Relaxed structures: I4/mmm VNi3(001) on Pbcn Mo2C(111)

4 cells of VNi3(001) on 1 of Mo2C(111), with [010] along [10-1]; the film is strained by +3.1% and −1.9% in the plane and −0.5% along its normal. The learned potential PET-MAD placed the film on the substrate, for up to three pairs of terminations. DFT then relaxed up to 6 Å on each side of the interface, with the rest of the substrate held and the rest of the film rigid, and the same atoms of each slab alone.

The interface (16 C, 32 Mo, 48 Ni and 16 V atoms), relaxed in r2SCAN+rVV10:
112
Lattice="7.0287 0 0 -3.1709 6.985 0 0 0 38.4" pbc="T T F"
Mo 4.126 2.591 6.732
C 0.075 0.135 7.339
Mo -0.145 2.232 7.251
C -1.476 3.864 7.353
Mo 2.105 0.344 7.474
Mo 5.081 0.103 7.865
C 1.956 5.043 8.125
Mo 4.033 5.161 8.056
C 3.573 1.562 8.307
Mo -0.087 4.963 8.454
Mo 2.062 3.029 8.665
Mo 5.081 2.704 9.269
Mo 0.227 0.842 9.505
Mo 3.088 0.539 10.052
Mo 2.13 5.603 10.287
C 1.654 2.018 10.491
C 0.053 5.456 10.487
Mo -2.033 5.32 10.685
Mo 0.213 3.439 11.063
C 5.162 3.301 11.283
C 3.578 6.792 11.265
Mo 3.083 3.185 11.493
Mo 5.297 1.244 11.76
Mo 1.189 0.937 12.254
Mo 0.185 6.069 12.515
Mo 3.106 5.781 13.03
Mo -1.711 3.849 13.293
C 4.815 0.224 13.525
C 3.23 3.717 13.509
Mo 1.15 3.591 13.723
Mo 3.386 1.697 14.077
C 1.296 1.552 14.254
C -0.272 5.045 14.303
Mo 6.245 1.437 14.529
Mo -1.75 6.464 14.761
Mo 1.164 6.228 15.324
Mo 3.393 4.269 15.552
Mo -0.72 4.029 16.074
Mo 1.519 2.067 16.269
C -0.603 1.981 16.527
C -2.191 5.438 16.545
Mo 4.35 1.825 16.893
Mo 3.362 6.913 16.957
C 2.918 3.242 17.391
Mo -0.779 6.721 17.437
Mo 1.383 4.638 17.541
C 1.34 6.794 17.597
Mo 4.246 4.615 18.352
V -0.125 2.286 18.451
V 2.414 2.387 19.16
Ni 0.637 0.308 19.358
Ni 3.97 0.622 19.36
V 2.429 5.973 19.424
Ni 5.15 2.776 19.556
V -0.825 5.647 19.71
Ni 0.745 4.053 19.789
Ni 2.296 0.542 21.213
Ni 5.842 0.588 21.193
Ni 0.614 2.197 21.168
Ni 2.573 4.018 21.207
Ni 4.279 5.727 21.188
Ni 0.893 5.865 21.348
Ni 4.071 2.201 21.42
Ni -1.099 3.96 21.392
V 0.548 0.497 22.992
Ni 5.929 2.229 23.027
Ni 2.317 2.26 23
V 0.734 4.001 22.966
V 4.208 4.006 23.05
Ni -0.965 5.765 22.986
Ni 2.599 5.78 23.006
V 4.054 0.529 23.062
Ni 2.3 0.514 24.779
Ni 5.814 0.514 24.779
Ni 0.628 2.26 24.779
Ni 4.143 2.26 24.779
Ni -1.043 4.007 24.779
Ni 2.471 4.007 24.779
Ni 0.8 5.753 24.779
Ni 4.314 5.753 24.779
Ni 0.542 0.514 26.547
Ni 4.057 0.514 26.547
V 2.385 2.26 26.547
V 5.9 2.26 26.547
Ni 0.714 4.007 26.547
Ni 4.228 4.007 26.547
V -0.957 5.753 26.547
V 2.557 5.753 26.547
Ni 2.3 0.513 28.292
Ni 5.814 0.513 28.292
Ni 0.629 2.26 28.294
Ni 4.143 2.26 28.294
Ni -1.043 4.006 28.292
Ni 2.472 4.006 28.292
Ni 0.8 5.753 28.294
Ni 4.315 5.753 28.294
V 0.544 0.515 30.078
V 4.058 0.515 30.078
Ni 2.385 2.26 30.071
Ni 5.899 2.26 30.071
V 0.715 4.007 30.078
V 4.23 4.007 30.078
Ni -0.958 5.753 30.071
Ni 2.556 5.753 30.071
Ni 2.302 0.514 31.713
Ni 5.816 0.514 31.713
Ni 0.629 2.26 31.712
Ni 4.144 2.26 31.712
Ni -1.041 4.007 31.713
Ni 2.473 4.007 31.713
Ni 0.801 5.752 31.712
Ni 4.316 5.752 31.712

The strained slab of I4/mmm VNi3(001) alone (48 Ni and 16 V atoms), relaxed in r2SCAN+rVV10:
64
Lattice="7.0287 0 0 -3.1709 6.985 0 0 0 25.6" pbc="T T F"
V 2.381 2.281 6.673
V 5.893 2.279 6.672
V -0.962 5.772 6.673
V 2.553 5.772 6.672
Ni 0.536 0.533 6.758
Ni 4.051 0.533 6.758
Ni 0.708 4.026 6.758
Ni 4.222 4.025 6.758
Ni 2.293 0.533 8.434
Ni 5.808 0.533 8.434
Ni 0.622 2.279 8.436
Ni 4.136 2.279 8.437
Ni -1.049 4.026 8.434
Ni 2.465 4.026 8.434
Ni 0.794 5.772 8.436
Ni 4.308 5.772 8.436
V 0.535 0.533 10.228
V 4.05 0.533 10.228
Ni 2.379 2.279 10.204
Ni 5.894 2.28 10.204
V 0.707 4.026 10.228
V 4.222 4.026 10.228
Ni -0.964 5.772 10.204
Ni 2.551 5.772 10.204
Ni 2.293 0.533 11.971
Ni 5.807 0.533 11.971
Ni 0.622 2.279 11.971
Ni 4.136 2.279 11.971
Ni -1.05 4.026 11.971
Ni 2.465 4.026 11.971
Ni 0.793 5.772 11.971
Ni 4.308 5.772 11.971
Ni 0.536 0.533 13.739
Ni 4.05 0.533 13.739
V 2.379 2.279 13.739
V 5.893 2.279 13.739
Ni 0.708 4.026 13.739
Ni 4.222 4.026 13.739
V -0.964 5.772 13.739
V 2.551 5.772 13.739
Ni 2.293 0.532 15.484
Ni 5.808 0.532 15.484
Ni 0.622 2.279 15.486
Ni 4.137 2.279 15.486
Ni -1.049 4.025 15.484
Ni 2.465 4.025 15.484
Ni 0.794 5.771 15.486
Ni 4.308 5.771 15.486
V 0.537 0.534 17.27
V 4.051 0.534 17.27
Ni 2.378 2.279 17.263
Ni 5.893 2.279 17.263
V 0.709 4.026 17.27
V 4.223 4.026 17.27
Ni -0.965 5.772 17.263
Ni 2.55 5.772 17.263
Ni 2.295 0.533 18.905
Ni 5.809 0.533 18.905
Ni 0.623 2.279 18.904
Ni 4.137 2.279 18.904
Ni -1.048 4.026 18.905
Ni 2.467 4.026 18.905
Ni 0.795 5.771 18.904
Ni 4.309 5.771 18.904

The interface (16 C, 32 Mo, 48 Ni and 16 V atoms), relaxed in r2SCAN+rVV10:
112
Lattice="7.0287 0 0 -3.1709 6.985 0 0 0 38.4" pbc="T T F"
C 0.022 0.194 6.828
Mo -0.17 2.314 6.818
Mo 2.11 0.304 6.993
C -1.489 3.854 6.96
Mo 5.05 0.101 7.428
C 3.545 1.608 7.572
C 1.997 5.015 7.639
Mo 4.08 5.192 7.595
Mo -0.072 5.028 7.969
Mo 2.075 2.986 8.161
Mo 4.972 2.689 8.671
Mo 0.218 0.824 8.992
Mo 3.099 0.556 9.508
Mo 2.129 5.606 9.784
C 1.654 2.014 9.964
C 0.052 5.465 9.982
Mo -2.04 5.305 10.17
Mo 0.214 3.433 10.551
C 5.165 3.28 10.721
C 3.583 6.79 10.751
Mo 3.092 3.183 10.966
Mo 5.301 1.25 11.242
Mo 1.189 0.937 11.729
Mo 0.185 6.069 11.99
Mo 3.12 5.781 12.528
Mo -1.725 3.824 12.767
C 4.803 0.201 13.019
C 3.226 3.704 12.998
Mo 1.149 3.57 13.176
Mo 3.384 1.682 13.569
C -0.279 5.065 13.739
C 1.296 1.547 13.76
Mo 6.237 1.412 13.984
Mo -1.766 6.471 14.237
Mo 1.189 6.136 14.791
Mo 3.336 4.272 15.044
Mo -0.793 4.025 15.456
Mo 1.5 2.037 15.786
C -0.61 1.911 15.985
C -2.264 5.54 15.979
Mo 4.324 1.741 16.184
Mo 3.345 6.969 16.825
C 2.925 3.157 16.854
Mo -0.761 6.662 17.007
C 1.299 6.771 16.995
Mo 1.504 4.668 17.336
Mo 4.424 4.392 17.639
Mo -0.453 2.854 17.771
V 2.719 2.015 18.559
Ni 1.21 6.831 18.947
Ni -2.126 6.634 19.169
V -0.461 4.914 19.44
V 6.371 1.236 19.533
V 2.922 4.975 19.539
Ni 4.697 2.98 19.585
Ni 1.16 3.182 19.607
Ni -0.406 6.663 21.078
Ni 4.555 1.29 21.187
Ni 1.114 1.354 21.163
Ni -0.582 3.117 21.241
Ni 2.939 3.106 21.223
Ni 1.254 4.939 21.244
Ni 4.796 4.909 21.152
Ni 3.114 6.606 21.225
Ni 2.835 1.368 22.934
Ni 6.362 1.374 22.927
V 1.178 3.124 22.938
V 4.682 3.116 22.935
Ni -0.51 4.891 22.918
Ni 3.032 4.862 22.944
V -2.147 6.619 22.941
V 1.332 6.624 22.976
Ni 1.088 1.379 24.705
Ni 4.603 1.379 24.705
Ni -0.583 3.125 24.705
Ni 2.931 3.125 24.705
Ni 1.26 4.871 24.705
Ni 4.775 4.871 24.705
Ni -0.411 6.618 24.705
Ni 3.103 6.618 24.705
V 2.846 1.379 26.473
V 6.36 1.379 26.473
Ni 1.174 3.125 26.473
Ni 4.689 3.125 26.473
V -0.497 4.871 26.473
V 3.017 4.871 26.473
Ni -2.168 6.618 26.473
Ni 1.346 6.618 26.473
Ni 1.089 1.379 28.22
Ni 4.603 1.379 28.22
Ni -0.582 3.125 28.218
Ni 2.932 3.125 28.218
Ni 1.261 4.871 28.22
Ni 4.775 4.871 28.22
Ni -0.411 6.617 28.218
Ni 3.104 6.617 28.218
Ni 2.845 1.379 29.997
Ni 6.359 1.379 29.997
V 1.176 3.126 30.005
V 4.69 3.126 30.005
Ni -0.498 4.871 29.997
Ni 3.017 4.871 29.997
V -2.167 6.619 30.005
V 1.347 6.619 30.005
Ni 1.09 1.378 31.638
Ni 4.604 1.378 31.638
Ni -0.581 3.125 31.639
Ni 2.933 3.125 31.639
Ni 1.261 4.871 31.638
Ni 4.776 4.871 31.638
Ni -0.409 6.618 31.639
Ni 3.105 6.618 31.639

The interface (16 C, 32 Mo, 48 Ni and 16 V atoms), relaxed in r2SCAN+rVV10:
112
Lattice="7.0287 0 0 -3.1709 6.985 0 0 0 38.4" pbc="T T F"
Mo 1.798 4.07 6.786
Mo 3.946 2.787 7.072
Mo -0.032 2.372 7.54
C 0.052 0.264 7.668
C -1.506 3.855 7.684
Mo 2.095 0.374 7.832
Mo 5.077 0.156 8.207
Mo 4.085 5.262 8.359
C 1.955 5.098 8.527
C 3.582 1.587 8.627
Mo -0.158 5.016 8.791
Mo 2.105 3.032 9.133
Mo 5.071 2.724 9.611
Mo 0.206 0.863 9.865
Mo 3.1 0.551 10.402
Mo 2.132 5.628 10.605
C 0.054 5.464 10.843
C 1.637 1.989 10.899
Mo -2.032 5.326 11.035
Mo 0.208 3.455 11.435
C 5.16 3.302 11.629
C 3.581 6.793 11.618
Mo 3.09 3.176 11.868
Mo 5.285 1.235 12.1
Mo 1.189 0.937 12.615
Mo 0.175 6.063 12.874
Mo 3.119 5.762 13.391
Mo -1.712 3.808 13.669
C 4.823 0.229 13.835
C 3.218 3.694 13.889
Mo 1.142 3.537 14.108
Mo 3.376 1.669 14.437
C -0.292 5.001 14.643
C 1.318 1.513 14.694
Mo 6.272 1.417 14.851
Mo -1.785 6.411 15.145
Mo 1.162 6.182 15.57
Mo 3.414 4.217 15.934
Mo -0.716 3.916 16.419
Mo 1.465 1.995 16.771
Mo 4.369 1.776 17.043
C -0.6 1.906 17.035
C -2.206 5.304 16.963
Mo 3.399 6.845 17.428
C 1.326 6.795 17.622
Mo 1.481 4.703 17.693
Mo -0.732 6.604 17.677
C 2.904 3.112 17.879
V 4.481 4.147 18.637
Ni -0.7 2.163 18.975
Ni 2.945 1.743 19.286
Ni -0.416 5.002 19.54
V 4.596 0.046 19.614
V 0.968 0.133 19.602
V 1.336 3.401 19.687
Ni 3.008 5.386 19.704
Ni 2.821 0.017 21.227
Ni 4.677 1.81 21.197
Ni 1.173 1.741 21.338
Ni -0.549 3.429 21.297
Ni 3.044 3.51 21.299
Ni -2.17 5.239 21.273
Ni 1.284 5.227 21.34
Ni 6.358 0.097 21.356
Ni 4.567 0.024 23.012
V 2.941 1.752 23.037
Ni 1.248 3.496 23.037
Ni 4.757 3.506 23.044
V -0.445 5.236 23.038
V 3.094 5.254 23.026
V -0.617 1.768 23.071
Ni -2.084 6.977 23.051
Ni 2.829 0.011 24.805
Ni 6.343 0.011 24.805
Ni 1.158 1.757 24.805
Ni 4.672 1.757 24.805
Ni -0.513 3.503 24.805
Ni 3.001 3.503 24.805
Ni -2.185 5.249 24.805
Ni 1.329 5.249 24.805
V 1.072 0.011 26.573
V 4.586 0.011 26.573
Ni -0.599 1.757 26.573
Ni 2.915 1.757 26.573
V 1.244 3.503 26.573
V 4.758 3.503 26.573
Ni -0.428 5.249 26.573
Ni 3.087 5.249 26.573
Ni 2.83 0.01 28.32
Ni 6.344 0.01 28.32
Ni 1.158 1.756 28.318
Ni 4.673 1.756 28.318
Ni -0.513 3.503 28.32
Ni 3.001 3.503 28.32
Ni -2.184 5.249 28.318
Ni 1.33 5.249 28.318
Ni 1.071 0.011 30.097
Ni 4.586 0.011 30.097
V -0.598 1.758 30.105
V 2.916 1.758 30.105
Ni 1.243 3.503 30.097
Ni 4.757 3.503 30.097
V -0.426 5.25 30.105
V 3.088 5.25 30.105
Ni 2.83 0.01 31.738
Ni 6.345 0.01 31.738
Ni 1.16 1.757 31.739
Ni 4.674 1.757 31.739
Ni -0.512 3.502 31.738
Ni 3.002 3.502 31.738
Ni -2.183 5.25 31.739
Ni 1.332 5.25 31.739
